Relaxed structures: amorphous B52Si37H11 at 2.140 g/cm³

A learned potential made each cell by melting and quenching, and DFT then relaxed it at 0 K.

A cell of the glass, at a fixed density (B56H12Si40), relaxed in r2SCAN+rVV10:
108
Lattice="11.0543 0 0 0 11.0543 0 0 0 11.0543" pbc="T T T"
B 4.153 3.225 0.198
B 6.492 8.641 0.234
B 4.706 4.875 0.519
Si 0.928 1.337 0.575
Si 9.237 6.753 0.568
B 4.788 1.674 0.822
B 2.857 0.731 1.017
B 7.18 7.118 1.135
Si 8.922 10.72 1.294
B 3.296 4.157 1.437
Si 1.398 4.957 1.464
B 6.86 10.223 1.509
B 3.504 2.378 1.635
B 9.364 3.258 1.576
B 3.603 8.304 1.704
Si 6.399 5.291 1.768
B 10.732 2.124 2.003
B 6.69 8.489 2.054
B 4.345 5.25 2.225
Si 2.697 10.083 2.191
B 9.202 1.402 2.306
B 10.925 3.839 2.284
H 9.484 5.742 2.339
B 9.54 8.87 2.275
Si 5.902 0.884 2.368
Si 0.494 8.782 2.355
B 7.829 3.854 2.513
B 8.242 7.784 2.457
B 9.422 4.606 2.703
B 3.593 6.916 2.685
B 7.937 9.466 2.692
B 7.499 2.178 2.851
B 3.916 3.644 3.012
Si 1.598 6.789 3.051
Si 5.096 8.233 3.205
H 5.018 3.277 3.316
B 0.505 2.786 3.496
H 8.14 7.045 3.512
B 4.918 6.166 3.555
B 10.353 1.27 3.744
Si 2.511 2.584 3.735
B 8.451 1.185 3.862
B 4.824 0.305 4.028
B 10.513 4.211 4.112
B 3.261 10.51 4.071
B 8.657 4.422 4.181
Si 0.233 10.559 4.225
B 4.716 9.666 4.501
Si 7.747 10.435 4.451
B 7.903 2.743 4.572
B 3.248 1.116 4.876
Si 0.48 5.796 4.918
B 10.748 2.557 4.981
Si 7.917 6.063 5.003
B 5.863 10.698 5.231
B 2.019 10.767 5.166
B 9.29 1.728 5.318
B 9.262 3.456 5.423
Si 5.609 5.393 5.38
H 2.775 8.248 5.396
B 5.069 1.275 5.528
Si 9.646 9.518 5.538
Si 6.211 2.984 5.587
B 3.201 9.356 5.57
Si 9.779 7.203 5.961
B 5.027 9.486 6.208
B 2.19 0.934 6.442
Si 0.891 2.44 6.548
H 9.188 3.928 6.535
B 3.824 1.562 6.642
H 5.683 8.55 6.567
Si 1.663 4.701 6.696
Si 9.02 0.305 6.789
H 7.55 0.149 6.884
B 2.132 10.293 6.861
B 4.968 0.113 7.031
B 3.776 9.773 7.302
H 1.21 9.738 7.384
Si 3.575 3.493 7.514
B 3.196 0.305 7.689
H 5.779 0.302 7.886
Si 6.628 3.621 7.855
Si 5.037 5.376 7.855
H 3.821 8.988 8.199
Si 9.677 6.844 8.288
Si 10.956 2.316 8.589
Si 0.477 5.417 8.602
H 7.002 9.058 8.734
H 3.006 0.549 8.901
Si 9.374 0.736 9.005
Si 7.938 5.715 9.417
Si 7.635 2.295 9.545
Si 2.839 3.249 9.724
B 10.749 3.896 9.763
B 9.054 8.023 9.836
B 7.563 9.016 9.8
Si 4.198 6.328 10.098
B 0.987 2.767 10.222
B 1.131 4.5 10.37
Si 1.781 6.465 10.398
Si 6.02 0.851 10.46
B 7.577 7.37 10.511
Si 3.887 10.91 10.516
Si 8.97 3.91 10.7
Si 10.602 10.647 10.652
B 7.191 10.284 10.898
Si 11.049 8.282 10.986
Si 4.494 8.536 10.972

A cell of the glass, at a fixed density (B56H12Si40), relaxed in r2SCAN+rVV10:
108
Lattice="11.0543 0 0 0 11.0543 0 0 0 11.0543" pbc="T T T"
Si 4.767 0.604 0.115
Si 10.331 2.429 0.239
B 2.689 8.494 0.354
H 1.343 6.121 0.521
Si 7.443 8.03 0.497
H 6.379 4.761 0.569
B 3.153 10.404 0.584
B 0.178 10.024 0.727
B 1.602 0.161 0.839
B 1.314 7.25 0.909
H 9.841 7.657 0.898
B 10.893 8.169 1.13
H 9.139 4.834 1.34
Si 8.082 10.171 1.366
B 6.656 4.94 1.716
B 3.378 9.267 1.905
Si 6.165 0.215 2.057
B 7.376 6.68 2.08
B 2.529 7.806 2.068
Si 4.009 3.211 2.195
B 8.34 5.084 2.191
B 2.562 10.801 2.16
Si 10.887 3.01 2.447
B 0.819 10.689 2.36
B 0.807 7.726 2.486
B 10.977 9.255 2.543
H 3.201 6.93 2.556
H 2.639 4.183 2.701
B 5.724 5.942 2.849
B 7.401 3.72 2.874
B 5.631 4.184 2.902
B 1.831 9.267 3.016
Si 5.083 9.331 2.995
Si 3.45 1.192 3.159
B 8.898 6.318 3.241
B 6.18 7.581 3.188
Si 7.469 1.732 3.348
B 1.666 3.507 3.272
Si 9.056 9.409 3.423
Si 0.112 1.034 3.598
Si 10.904 6.374 3.557
B 7.912 7.725 3.563
B 0.254 4.435 3.85
B 1.805 2.086 4.248
B 8.288 4.813 4.158
B 6.678 3.966 4.426
B 5.274 4.922 4.434
B 5.346 6.632 4.395
B 4.337 0.333 4.655
B 8.298 6.563 4.843
H 4.303 7.036 4.82
B 6.804 7.411 4.918
Si 2.582 9.002 4.865
B 1.457 3.79 4.979
B 4.608 9.663 4.97
B 2.671 0.892 5.062
B 6.783 5.637 5.069
B 10.028 0.692 5.206
B 8.33 1.107 5.186
H 6.583 3.01 5.15
Si 9.833 4.008 5.297
B 8.865 10.378 5.296
Si 1.647 7.008 5.787
Si 9.927 7.322 5.917
H 0.596 9.994 5.866
B 3.363 10.614 5.894
B 9.486 2.155 6.028
Si 4.108 4.599 6.017
B 2.134 4.997 6.055
Si 5.278 0.934 6.193
Si 6.014 8.749 6.185
Si 1.624 2.187 6.289
B 7.213 0.332 6.389
B 10.688 10.503 6.365
B 10.927 1.246 6.62
B 9.395 9.184 6.596
B 7.714 9.759 6.722
B 7.948 1.781 6.839
H 7.229 2.694 7.148
Si 9.912 5.437 7.2
Si 3.741 2.529 7.315
Si 3.78 0.015 7.924
Si 5.521 5.361 7.895
B 10.956 0.26 8.04
Si 2.45 7.423 7.962
Si 4.867 7.613 7.994
B 10.353 9.696 7.988
B 7.703 0.043 8.081
Si 1.873 5.118 8.139
Si 9.558 1.821 8.171
B 8.661 9.429 8.226
Si 7.925 5.459 8.493
B 11.037 5.077 8.82
Si 0.808 8.724 8.952
B 9.406 10.892 8.987
Si 1.672 0.273 9.055
Si 3.866 4.08 9.068
Si 5.868 10.816 9.223
Si 7.996 7.791 9.293
Si 9.652 3.799 9.499
H 10.888 5.982 9.623
Si 5.827 8.547 9.889
H 3.424 7.931 10.658
B 1.754 9.944 10.685
Si 1.508 1.854 10.826
B 0.88 8.549 10.877
Si 9.675 0.074 11.02
Si 3.667 2.764 10.995

A cell of the glass, at a fixed density (B56H12Si40), relaxed in r2SCAN+rVV10:
108
Lattice="11.0543 0 0 0 11.0543 0 0 0 11.0543" pbc="T T T"
B 2.045 1.151 0.141
B 5.59 5.196 0.105
B 3.889 5.253 0.128
Si 4.311 10.806 0.068
B 6.279 2.402 0.167
H 3.407 6.391 0.202
Si 7.822 1.136 0.618
Si 10.19 1.983 0.805
B 3.122 3.901 0.933
B 7.192 9.31 0.927
Si 1.171 7.913 0.984
Si 10.471 9.524 0.989
B 4.591 2.717 1.212
B 6.215 3.853 1.184
B 2.656 0.156 1.449
H 8.209 6.93 1.352
B 5.713 10.088 1.438
B 4.645 4.539 1.543
B 5.971 8.209 1.477
H 2.165 4.046 1.64
Si 0.59 0.29 1.86
B 7.752 7.889 1.907
B 8.661 9.4 1.97
B 7.349 10.809 2.044
Si 10.013 4.06 2.097
Si 2.765 9.306 2.275
Si 0.204 6.32 2.507
Si 4.011 1.36 2.572
Si 7.649 3.85 2.714
B 4.785 9.168 2.79
B 5.298 7.468 2.88
B 5.349 10.881 2.885
Si 4.341 5.708 3.15
B 8.431 8.455 3.426
B 8.376 10.284 3.478
B 7.011 7.46 3.586
B 0.401 0.122 3.84
B 6.846 0.002 3.864
Si 0.23 3.879 4.036
Si 2.126 5.975 3.998
Si 10.202 7.725 4.202
Si 7.193 2.002 4.292
Si 2.418 2.699 4.308
Si 7.38 5.551 4.329
B 5.584 8.322 4.286
H 10.167 2.369 4.392
B 5.406 10.05 4.357
B 9.78 10.873 4.363
Si 1.898 8.807 4.455
B 7.109 9.297 4.566
Si 4.919 2.713 4.716
B 10.652 1.33 4.811
B 0.023 9.644 4.819
B 1.308 1.171 4.859
Si 5.247 5.132 5.248
B 1.475 10.666 5.463
B 2.603 7.348 5.615
B 10.378 4.678 5.705
B 8.728 5.389 5.812
B 10.131 6.487 5.813
Si 4.633 7.421 5.818
Si 3.914 10.376 5.816
B 9.736 9.917 5.874
B 1.991 5.708 5.999
B 9.785 0.562 6.105
Si 3.219 4.137 6.192
B 0.48 0.973 6.36
Si 8.321 2.054 6.441
Si 7.965 9.303 6.369
Si 4.514 1.39 6.559
B 0.143 10.284 6.629
B 0.382 5.637 6.737
B 9.126 3.899 6.751
H 7.937 7.659 6.844
B 8.824 6.74 6.942
B 10.805 4.055 7.371
B 8.158 5.217 7.505
Si 1.872 7.008 7.484
B 10.481 7.002 7.527
Si 4.802 9.018 7.574
Si 0.735 2.299 7.845
Si 3.03 2.525 7.828
H 6.998 5.104 7.751
Si 6.466 1.563 7.872
Si 6.757 10.251 8.133
Si 0.135 8.926 8.155
B 9.435 4.413 8.429
B 10.847 5.472 8.457
B 9.242 6.189 8.57
H 4.907 5.116 8.702
H 9.24 3.675 9.339
H 0.514 5.513 9.399
B 3.995 2.834 9.492
B 5.731 2.611 9.554
H 8.843 6.726 9.56
Si 1.854 8.057 9.632
H 2.083 4.438 9.657
B 4.841 4.425 9.679
Si 4.027 8.839 9.744
Si 10.128 10.207 9.838
Si 0.369 1.215 9.945
H 7.583 4.31 10.067
B 3.056 4.075 10.234
Si 7.818 10.233 10.233
B 6.526 3.953 10.443
B 4.713 1.721 10.665
B 3.152 2.475 11.007
Si 5.341 7.176 10.992

A cell of the glass, at a fixed density (B58H12Si41), relaxed in r2SCAN+rVV10:
111
Lattice="11.1586 0 0 0 11.1586 0 0 0 11.1586" pbc="T T T"
B 1.921 4.757 0.058
B 5.168 8.972 0.154
Si 0.69 9.876 0.219
B 8.038 9.435 0.337
B 5.374 10.852 0.327
B 7.058 0.11 0.391
H 4.294 3.162 0.645
B 5.956 7.343 0.628
Si 0.187 6.035 0.701
Si 10.783 0.791 0.76
B 7.689 7.566 0.888
Si 9.007 5.945 1.146
B 4.543 4.207 1.219
B 3.122 5.169 1.332
Si 1.275 8.032 1.461
B 1.439 4.486 1.629
B 4.861 9.981 1.824
B 7.755 10.429 1.793
B 6.164 0.066 1.894
B 5.055 8.269 1.856
Si 0.399 2.794 1.993
B 7.893 8.751 2.127
Si 3.302 7.228 2.211
B 6.612 7.516 2.236
H 3.79 10.306 2.251
Si 9.279 0.251 2.592
Si 9.434 3.669 2.652
B 6.386 9.525 2.78
H 0.179 8.287 2.886
Si 5.423 3.838 2.976
H 1.404 10.742 3.061
B 8.809 5.587 3.199
Si 6.443 1.702 3.276
Si 2.236 5.365 3.339
Si 8.867 7.577 3.382
B 8.544 2.055 3.478
Si 6.777 5.858 3.467
B 0.056 8.895 3.96
B 0.774 10.418 4.024
B 10.136 10.351 4.07
H 3.958 7.511 4.302
Si 0.445 2.355 4.371
B 9.824 4.849 4.387
B 9.66 3.228 4.699
Si 3.822 4.212 4.687
B 9.727 8.495 4.825
Si 6.747 9.76 4.787
B 11.114 0.491 4.927
B 9.538 1.615 4.901
Si 0.392 5.903 4.872
H 2.495 8.746 4.857
B 6.11 6.441 5.239
B 1.445 9.145 5.229
B 8.781 9.874 5.202
B 4.547 7.254 5.308
B 0.085 7.831 5.29
Si 5.992 0.752 5.444
H 2.401 0.468 5.537
B 9.636 0.082 5.648
B 1.404 10.967 5.599
B 6.019 8.173 5.726
Si 2.051 3.259 5.916
B 4.655 5.587 5.895
B 10.145 4.779 6.165
Si 7.952 1.586 6.441
B 0.811 4.796 6.553
B 7.05 7.026 6.586
B 4.504 8.377 6.647
B 10.169 8.447 6.56
H 3.923 9.407 6.59
B 6.241 5.431 6.683
B 0.013 0.077 6.782
B 3.682 6.768 6.807
B 0.794 8.331 6.774
Si 8.86 6.354 6.992
B 1.393 9.936 6.965
B 9.593 10.182 6.997
Si 7.423 3.772 7.207
Si 1.734 6.618 7.202
H 9.729 7.648 7.448
B 6.056 8.323 7.477
Si 4.879 0.919 7.647
B 10.875 3.892 7.565
B 4.777 5.681 7.658
B 11.006 9.5 7.699
H 2.309 10.117 7.704
B 9.239 4.489 7.789
Si 0.114 1.804 7.957
Si 2.517 2.052 7.989
B 6.184 6.6 8.028
B 4.657 7.42 8.126
Si 8.403 0.032 8.22
B 0.96 5.07 8.299
Si 6.286 10.149 8.456
Si 6.064 2.644 8.818
B 9.079 5.709 9.064
Si 4.58 4.465 9.206
Si 2.33 4.029 9.376
Si 10.959 6.295 9.51
Si 7.401 6.719 9.486
Si 0.039 8.73 9.542
Si 9.764 1.267 9.773
Si 4.194 7.809 10.028
B 6.497 9.925 10.447
Si 7.639 1.99 10.491
Si 7.973 4.537 10.717
B 7.015 8.286 10.658
H 4.562 0.381 10.944
H 9.119 9.538 10.992
Si 5.628 5.394 11.1
Si 2.599 6.659 11.092

A cell of the glass, at a fixed density (B56H12Si40), relaxed in r2SCAN+rVV10:
108
Lattice="11.0543 0 0 0 11.0543 0 0 0 11.0543" pbc="T T T"
Si 5.28 1.629 0.012
Si 9.102 4.625 0.087
B 7.696 9.838 0.144
Si 3.617 7.431 0.34
B 3.648 2.835 0.35
B 0.75 2.405 0.453
B 11.027 4.711 0.681
Si 2.719 10.852 0.655
Si 8.681 8.183 0.815
B 4.72 10.847 0.783
B 2.346 1.752 0.884
B 6.712 8.571 0.888
Si 6.909 5.346 1.034
Si 8.519 0.331 1.13
B 2.69 5.763 1.139
B 7.051 1.852 1.248
B 3.569 4.247 1.16
B 6.136 10.111 1.244
B 0.94 6.142 1.356
Si 0.675 8.138 1.386
B 5.888 0.72 1.759
B 0.076 3.336 1.938
Si 4.187 9.092 1.958
B 3.146 2.793 2.134
B 1.344 2.215 2.198
H 10.077 2.913 2.338
Si 6.729 3.427 2.406
B 0.172 4.99 2.429
Si 7.165 7.146 2.494
B 6.12 8.884 2.538
Si 1.987 9.654 2.587
B 3.118 4.659 2.676
Si 9.947 8.638 2.708
B 1.738 5.629 2.831
Si 4.705 1.813 3.109
B 1.432 3.842 3.098
H 10.274 5.356 3.055
Si 9.407 10.846 3.23
Si 0.738 0.537 3.35
H 1.758 6.402 3.747
B 5.863 3.375 4.135
Si 7.353 9.514 4.099
Si 4.456 4.854 4.217
H 1.357 3.593 4.264
Si 8.662 7.536 4.271
Si 4.232 0.529 5.031
Si 1.906 0.921 5.353
Si 4.919 7.004 5.4
Si 5.351 9.397 5.377
B 6.225 2.872 5.742
H 8.683 3.384 5.653
H 7.487 0.493 5.75
H 1.34 7.983 5.838
H 10.246 9.931 5.891
H 1.9 10.495 6.172
Si 3.396 4.264 6.293
B 5.22 1.569 6.447
B 7.836 3.023 6.417
B 7.072 1.277 6.544
Si 8.959 6.813 6.47
Si 1.751 2.705 6.875
Si 6.665 6.192 6.879
B 1 8.315 6.943
B 10.74 9.61 6.935
B 5.004 3.234 7.007
B 6.515 4.114 7.036
Si 10.747 5.41 7.093
Si 3.376 6.435 7.078
B 1.327 10.076 7.222
B 10.266 8.078 7.579
B 8.329 1.944 7.704
Si 5.442 9.605 7.721
B 5.718 0.537 7.778
B 0.504 6.978 8.039
H 3.664 9.472 8.037
B 4.652 1.89 8.109
B 7.757 3.58 8.087
B 0.029 10.859 8.11
Si 10.168 1.571 8.326
B 2.138 7.494 8.273
B 7.308 0.696 8.404
Si 0.231 3.585 8.45
B 2.482 9.3 8.423
B 5.943 3.291 8.634
B 10.02 9.541 8.636
Si 2.703 1.61 8.686
Si 6.646 7.763 8.715
B 1.703 10.87 8.698
Si 9.063 4.931 8.751
B 5.934 1.521 9.212
B 7.449 2.283 9.158
Si 8.085 9.991 9.202
B 10.576 7.821 9.29
H 5.552 4.062 9.459
H 3.464 4.803 9.699
B 1.073 6.998 9.697
Si 8.848 7.031 9.833
B 0.237 10.371 9.804
B 2.372 8.184 9.905
B 1.914 9.876 10.115
B 1.038 3.947 10.318
B 2.193 2.633 10.395
B 0.68 8.651 10.479
B 2.821 4.343 10.595
Si 10.473 1.042 10.768
B 1.282 5.59 10.799
Si 5.835 7.12 10.827
Si 8.399 2.396 10.861

A cell of the glass, at a fixed density (B58H12Si41), relaxed in r2SCAN+rVV10:
111
Lattice="11.1586 0 0 0 11.1586 0 0 0 11.1586" pbc="T T T"
Si 5.622 10.823 0.013
B 10.653 5.546 0.307
B 9.35 6.775 0.355
B 9.04 5.086 0.467
B 4.019 7.929 0.552
B 4.228 9.615 0.627
B 1.031 8.474 0.879
Si 0.416 2.797 1.134
B 1.607 10.576 1.103
Si 6.851 2.772 1.227
Si 7.495 6.515 1.159
Si 2.581 3.848 1.255
B 10.226 4.205 1.321
B 2.505 7.622 1.513
B 8.402 10.77 1.489
Si 10.387 8.041 1.651
H 7.34 8.362 1.689
B 3.234 10.338 1.709
B 0.12 5.469 1.945
B 6.723 10.786 1.865
H 4.499 5.664 1.97
B 3.78 8.728 2.128
B 2.037 9.179 2.196
Si 0.347 0.76 2.257
B 7.632 1.163 2.345
Si 2.048 5.843 2.281
B 7.657 9.372 2.335
B 9.315 9.681 2.526
B 9.553 0.283 2.708
B 6.447 4.147 2.665
Si 3.061 0.59 2.945
B 5.199 5.371 2.892
B 6.867 5.873 2.919
H 4.984 0.801 3.025
Si 3.484 2.82 3.108
B 6.128 0.437 3.208
Si 9.719 4.457 3.236
Si 10.637 6.678 3.572
B 6.495 9.875 3.643
B 5.08 3.809 3.697
B 7.774 4.63 3.712
Si 4.985 8.505 3.773
B 8.806 1.327 3.862
B 8.296 9.244 4.013
B 1.42 0.391 4.058
B 7.086 1.643 4.104
B 5.685 6.616 4.072
Si 1.396 9.32 4.064
B 6.672 3.282 4.21
B 9.263 10.76 4.357
B 0.591 1.68 4.62
B 4.59 5.286 4.566
Si 2.558 5.414 4.552
B 7.34 6.112 4.62
Si 10.059 2.729 4.726
Si 8.802 7.458 4.824
B 6.4 0.166 4.88
Si 2.047 3.111 4.905
H 4.113 8.91 4.939
Si 1.178 7.201 5.121
Si 11.066 10.87 5.24
B 7.936 0.786 5.336
B 7.817 10.238 5.319
B 5.55 4.006 5.395
B 7.279 4.496 5.394
H 5.467 0.194 5.627
B 5.944 5.722 5.648
H 2.815 2.759 6.13
H 5.058 3.346 6.258
Si 10.481 7.304 6.519
Si 8.812 3.814 6.583
H 2.015 1.132 7.068
H 2.736 9.337 7.071
B 0.352 10.44 7.078
Si 7.965 1.712 7.288
Si 8.235 10.34 7.367
Si 5.848 6.22 7.617
B 0.051 8.825 7.589
B 1.502 0.354 7.804
H 10.356 1.425 7.817
B 1.875 9.69 7.824
Si 9.926 5.507 7.992
B 10.137 10.084 8.12
B 10.948 0.473 8.213
Si 5.984 2.152 8.471
Si 6.587 4.373 8.777
B 1.133 8.315 8.805
Si 6.864 7.701 9.158
B 10.591 8.726 9.231
B 2.429 11.04 9.177
H 3.513 0.366 9.274
H 4.386 8.627 9.317
B 0.956 0.819 9.441
Si 4.228 5.508 9.384
Si 2.02 6.556 9.383
Si 7.081 10.024 9.447
Si 9.148 7.259 9.527
Si 8.203 1.806 9.643
B 2.189 9.425 9.641
Si 0.35 4.947 9.683
B 10.726 10.629 9.831
Si 1.236 2.748 10.037
Si 3.52 3.393 10.323
B 3.664 8.794 10.254
B 0.671 9.103 10.406
Si 7.878 3.911 10.623
B 1.32 10.709 10.56
Si 8.897 10.935 10.689
Si 5.308 1.922 10.77
Si 5.551 6.821 10.937
B 2.352 7.78 10.96
